Relaxed crystal structures

MgThN2 (R-3m), relaxed in r2SCAN:
{"group": "R-3m", "cell": {"a": 3.869, "c": 27.885}, "sites": [["Th", "6c", 0, 0, 0.3877], ["Mg", "6c", 0, 0, 0.1956], ["N", "6c", 0, 0, 0.2995], ["N", "6c", 0, 0, 0.1192]]}

SmZn3N3 (R3m), relaxed in r2SCAN:
{"group": "R3m", "cell": {"a": 3.439, "c": 26.122}, "sites": [["Sm", "3a", 0, 0, 0], ["Zn", "3a", 0, 0, 0.4227], ["Zn", "3a", 0, 0, 0.5772], ["Zn", "3a", 0, 0, 0.8318], ["N", "3a", 0, 0, 0.2788], ["N", "3a", 0, 0, 0.5003], ["N", "3a", 0, 0, 0.7232]]}

SmZn3N3 (P3m1), relaxed in r2SCAN:
{"group": "P3m1", "cell": {"a": 3.56, "c": 9.055}, "sites": [["Sm", "1a", 0, 0, 0], ["N", "1b", "1/3", "2/3", 0.1908], ["Zn", "1c", "2/3", "1/3", 0.2539], ["N", "1c", "2/3", "1/3", 0.4834], ["Zn", "1b", "1/3", "2/3", 0.4506], ["Zn", "1c", "2/3", "1/3", 0.6861], ["N", "1c", "2/3", "1/3", 0.884]]}

SmMg3N3 (R3m), relaxed in r2SCAN:
{"group": "R3m", "cell": {"a": 3.551, "c": 26.959}, "sites": [["Sm", "3a", 0, 0, 0], ["Mg", "3a", 0, 0, 0.2248], ["Mg", "3a", 0, 0, 0.4225], ["Mg", "3a", 0, 0, 0.8211], ["N", "3a", 0, 0, 0.2977], ["N", "3a", 0, 0, 0.5138], ["N", "3a", 0, 0, 0.742]]}

SmMg3N3 (R3m), relaxed in r2SCAN:
{"group": "R3m", "cell": {"a": 3.502, "c": 26.941}, "sites": [["Sm", "3a", 0, 0, 0], ["Mg", "3a", 0, 0, 0.4226], ["Mg", "3a", 0, 0, 0.5759], ["Mg", "3a", 0, 0, 0.828], ["N", "3a", 0, 0, 0.2811], ["N", "3a", 0, 0, 0.4996], ["N", "3a", 0, 0, 0.7242]]}

SmZnThN3 (R3m), relaxed in r2SCAN:
{"group": "R3m", "cell": {"a": 3.747, "c": 26.076}, "sites": [["Zn", "3a", 0, 0, 0], ["Sm", "3a", 0, 0, 0.2293], ["Th", "3a", 0, 0, 0.7782], ["N", "3a", 0, 0, 0.0696], ["N", "3a", 0, 0, 0.4941], ["N", "3a", 0, 0, 0.9308]]}

SmCuTh2N4 (P-3m1), relaxed in r2SCAN:
{"group": "P-3m1", "cell": {"a": 3.752, "c": 11.384}, "sites": [["Cu", "1a", 0, 0, 0], ["Sm", "1b", 0, 0, 0.5], ["Th", "2d", "1/3", "2/3", 0.236], ["N", "2c", 0, 0, 0.1611], ["N", "2d", "2/3", "1/3", 0.3752]]}

Th2OsN4 (I4/mmm), relaxed in r2SCAN:
{"group": "I4/mmm", "cell": {"a": 3.935, "c": 13.404}, "sites": [["Os", "2a", 0, 0, 0], ["Th", "4e", 0, 0, 0.3422], ["N", "4c", 0, 0.5, 0], ["N", "4d", 0, 0.5, 0.25]]}

ZnThN2 (P4/nmm), relaxed in r2SCAN:
{"group": "P4/nmm", "origin": 2, "cell": {"a": 3.856, "c": 7.99}, "sites": [["Th", "2c", 0.25, 0.25, 0.1546], ["Zn", "2b", 0.75, 0.25, 0.5], ["N", "2a", 0.75, 0.25, 0], ["N", "2c", 0.25, 0.25, 0.6187]]}

Th2OsN4 (I4/mmm), relaxed in PBEsol:
{"group": "I4/mmm", "cell": {"a": 3.91, "c": 13.116}, "sites": [["Os", "2a", 0, 0, 0], ["Th", "4e", 0, 0, 0.3445], ["N", "4c", 0, 0.5, 0], ["N", "4d", 0, 0.5, 0.25]]}

Th3N4 (R-3m), relaxed in PBEsol:
{"group": "R-3m", "cell": {"a": 3.854, "c": 26.916}, "sites": [["Th", "3a", 0, 0, 0], ["Th", "6c", 0, 0, 0.2223], ["N", "6c", 0, 0, 0.1324], ["N", "6c", 0, 0, 0.377]]}
